Relaxed structures from a DFT study of these cases:
- solid Zr(C14H18Si2)(NEt2)2 (C14H18Si2 has SMILES C[Si]1(C)c2ccc[c-]2[Si](C)(C)c2ccc[c-]21); molecular crystal, 4 formula units per primitive cell
- gaseous Zr(C14H18Si2)(NEt2)2 (C14H18Si2 has SMILES C[Si]1(C)c2ccc[c-]2[Si](C)(C)c2ccc[c-]21); 4 formula units per primitive cell

They can include metastable forms, forms that only their symmetry keeps from distorting, and reference structures, such as a clean host or a free molecule. Many lattices were held, and may come from another functional.

The crystal (ZrSi2C22H38N2), relaxed in rev-vdW-DF2 with the lattice free:
{"group": "P2_1/c", "cell": {"a": 7.874, "b": 9.076, "c": 32.197, "beta": 93.57}, "sites": [["C", "4e", 0.0061, 0.1147, 0.2062], ["C", "4e", 0.0625, 0.1423, 0.3233], ["C", "4e", 0.0829, 0.2135, 0.8044], ["C", "4e", 0.1026, 0.083, 0.6216], ["C", "4e", 0.1252, 0.236, 0.5088], ["C", "4e", 0.1321, 0.128, 0.4723], ["C", "4e", 0.1379, 0.5087, 0.6137], ["C", "4e", 0.146, 0.5882, 0.576], ["C", "4e", 0.1649, 0.6073, 0.6479], ["C", "4e", 0.1801, 0.7373, 0.5866], ["C", "4e", 0.1923, 0.7469, 0.1307], ["C", "4e", 0.226, 0.097, 0.3402], ["C", "4e", 0.2263, 0.617, 0.4257], ["C", "4e", 0.2578, 0.1756, 0.811], ["C", "4e", 0.2686, 0.6022, 0.744], ["C", "4e", 0.3012, 0.5069, 0.202], ["C", "4e", 0.335, 0.6071, 0.4668], ["C", "4e", 0.3458, 0.209, 0.3332], ["C", "4e", 0.3961, 0.1803, 0.4414], ["C", "4e", 0.4371, 0.538, 0.3792], ["C", "4e", 0.4464, 0.6712, 0.35], ["C", "4e", 0.4689, 0.0244, 0.4366], ["H", "4e", 0.0024, 0.0891, 0.4636], ["H", "4e", 0.0101, 0.0501, 0.5962], ["H", "4e", 0.0477, 0.1767, 0.6379], ["H", "4e", 0.0537, 0.1644, 0.9989], ["H", "4e", 0.0621, 0.1856, 0.5349], ["H", "4e", 0.0626, 0.6261, 0.2653], ["H", "4e", 0.0817, 0.6405, 0.3208], ["H", "4e", 0.0928, 0.6034, 0.4329], ["H", "4e", 0.1096, 0.1967, 0.2082], ["H", "4e", 0.1125, 0.1088, 0.1162], ["H", "4e", 0.1329, 0.5427, 0.5447], ["H", "4e", 0.1946, 0.6739, 0.0644], ["H", "4e", 0.2022, 0.0278, 0.4835], ["H", "4e", 0.2162, 0.6189, 0.7746], ["H", "4e", 0.2199, 0.1214, 0.608], ["H", "4e", 0.2358, 0.7306, 0.4131], ["H", "4e", 0.2431, 0.0842, 0.7189], ["H", "4e", 0.2519, 0.5057, 0.8569], ["H", "4e", 0.2537, 0.2298, 0.0205], ["H", "4e", 0.2897, 0.6873, 0.4895], ["H", "4e", 0.3148, 0.0726, 0.8015], ["H", "4e", 0.3271, 0.0042, 0.9802], ["H", "4e", 0.3389, 0.5926, 0.2249], ["H", "4e", 0.3455, 0.5004, 0.7461], ["H", "4e", 0.3553, 0.6939, 0.7381], ["H", "4e", 0.364, 0.6569, 0.3213], ["H", "4e", 0.3964, 0.5197, 0.0517], ["H", "4e", 0.4, 0.5576, 0.9544], ["H", "4e", 0.4082, 0.726, 0.865], ["H", "4e", 0.4179, 0.0357, 0.6891], ["H", "4e", 0.4217, 0.1861, 0.1591], ["H", "4e", 0.4399, 0.224, 0.4724], ["H", "4e", 0.4538, 0.2455, 0.919], ["H", "4e", 0.462, 0.5107, 0.9038], ["H", "4e", 0.4694, 0.0551, 0.0941], ["H", "4e", 0.4701, 0.6315, 0.463], ["H", "4e", 0.4809, 0.2076, 0.3429], ["H", "4e", 0.484, 0.0594, 0.8632], ["N", "4e", 0.2094, 0.1897, 0.4361], ["N", "4e", 0.2686, 0.5073, 0.3944], ["Si", "4e", 0.0955, 0.5755, 0.7019], ["Si", "4e", 0.1452, 0.5718, 0.1594], ["Zr", "4e", 0.1193, 0.185, 0.8837]]}

A free molecule (22 C, 38 H, 2 N, 2 Si and 1 Zr atoms), relaxed in rev-vdW-DF2:
65
pbc="F F F"
H -1.288 -3.327 -3.746
H -2.504 -2.908 -2.518
H -0.847 -3.318 -2.014
H -4.11 1.25 -2.383
H -2.944 0.677 -3.59
H -2.458 1.915 -2.41
H -2.918 -3.734 1.275
H -2.465 -2.668 -0.088
H -3.719 -2.159 1.071
H -3.054 0.997 4.108
H -1.288 1.005 3.865
H -2.13 -0.517 4.229
H 0.026 -1.283 -3.207
H -1.59 -0.876 -3.741
H -2.78 0.276 -0.529
H -3.314 -0.957 -1.654
H -1.931 -2.155 2.902
H -0.737 -2.622 1.698
H -3.431 -0.257 2.042
H -2.495 1.183 1.679
H 2.581 0.224 -3.915
H 2.075 1.925 -3.898
H 0.919 0.653 -3.432
H 4.678 2.154 -0.658
H 4.242 2.825 -2.241
H 4.976 1.205 -2.132
H 4.697 1.848 1.24
H 4.714 1.004 2.801
H 4.071 2.661 2.692
H 2.391 -0.035 4.172
H 0.731 0.092 3.528
H 1.552 1.53 4.193
H -1.976 2.735 0.043
H 0.664 -3.336 -0.1
H -0.347 2.442 -2.078
H 1.586 -1.911 -2.178
H -0.514 2.309 2.272
H 1.324 -2.022 2.163
N -1.229 -0.56 -1.677
N -1.414 -0.625 1.52
C -1.442 -2.806 -2.786
C -3.05 0.998 -2.543
C -2.757 -2.686 0.972
C -2.209 0.433 3.679
C -1.029 -1.333 -2.901
C -2.618 -0.095 -1.556
C -1.662 -2.042 1.832
C -2.43 0.205 2.178
C 1.972 0.963 -3.37
C 4.273 1.899 -1.644
C 4.133 1.694 2.168
C 1.698 0.609 3.606
C -0.914 2.491 0.079
C 1.208 -2.396 -0.036
C -0.053 2.357 -1.034
C 1.699 -1.639 -1.131
C -0.137 2.281 1.251
C 1.57 -1.711 1.149
C 1.258 2.035 -0.574
C 2.355 -0.472 -0.646
C 1.207 2.001 0.881
C 2.271 -0.517 0.806
Si 2.557 1.141 -1.595
Si 2.41 0.995 1.913
Zr -0.051 -0.04 -0.001

A free molecule (22 C, 38 H, 2 N, 2 Si and 1 Zr atoms), relaxed in rev-vdW-DF2:
65
pbc="F F F"
H -2.419 -2.819 -2.697
H -0.761 -3.223 -2.191
H -1.178 -3.154 -3.927
H -2.899 0.819 -3.608
H -2.446 2 -2.357
H -4.094 1.323 -2.398
H -3.731 -2.209 0.885
H -2.94 -3.791 1.079
H -2.43 -2.688 -0.233
H -3.106 0.865 4.096
H -1.339 0.863 3.857
H -2.195 -0.659 4.177
H 0.088 -1.111 -3.262
H -1.528 -0.712 -3.805
H -2.796 0.264 -0.568
H -3.291 -0.915 -1.768
H -2.025 -2.258 2.79
H -0.779 -2.689 1.626
H -3.478 -0.344 1.992
H -2.548 1.11 1.672
H 2.664 0.396 -3.856
H 2.219 2.113 -3.759
H 0.999 0.861 -3.414
H 4.912 1.44 -2.256
H 4.861 1.555 -0.487
H 4.351 2.944 -1.485
H 4.361 2.355 1.377
H 4.84 0.945 2.361
H 4.041 2.343 3.121
H 2.401 -0.165 4.204
H 0.731 -0.07 3.578
H 1.515 1.372 4.277
H -1.993 2.727 0.071
H 0.635 -3.341 -0.157
H -0.304 2.501 -2.009
H 1.575 -1.872 -2.197
H -0.598 2.229 2.328
H 1.279 -2.081 2.139
N -1.211 -0.495 -1.721
N -1.456 -0.689 1.473
C -1.355 -2.684 -2.945
C -3.028 1.086 -2.548
C -2.766 -2.736 0.813
C -2.265 0.306 3.653
C -0.972 -1.199 -2.979
C -2.607 -0.052 -1.609
C -1.71 -2.115 1.736
C -2.481 0.12 2.146
C 2.06 1.126 -3.294
C 4.338 1.845 -1.407
C 4.063 1.713 2.216
C 1.684 0.473 3.663
C -0.934 2.481 0.131
C 1.181 -2.404 -0.069
C -0.039 2.382 -0.96
C 1.681 -1.625 -1.143
C -0.192 2.232 1.318
C 1.535 -1.746 1.134
C 1.259 2.045 -0.473
C 2.335 -0.471 -0.626
C 1.16 1.963 0.979
C 2.242 -0.547 0.824
Si 2.583 1.178 -1.491
Si 2.368 0.937 1.979
Zr -0.069 -0.046 0
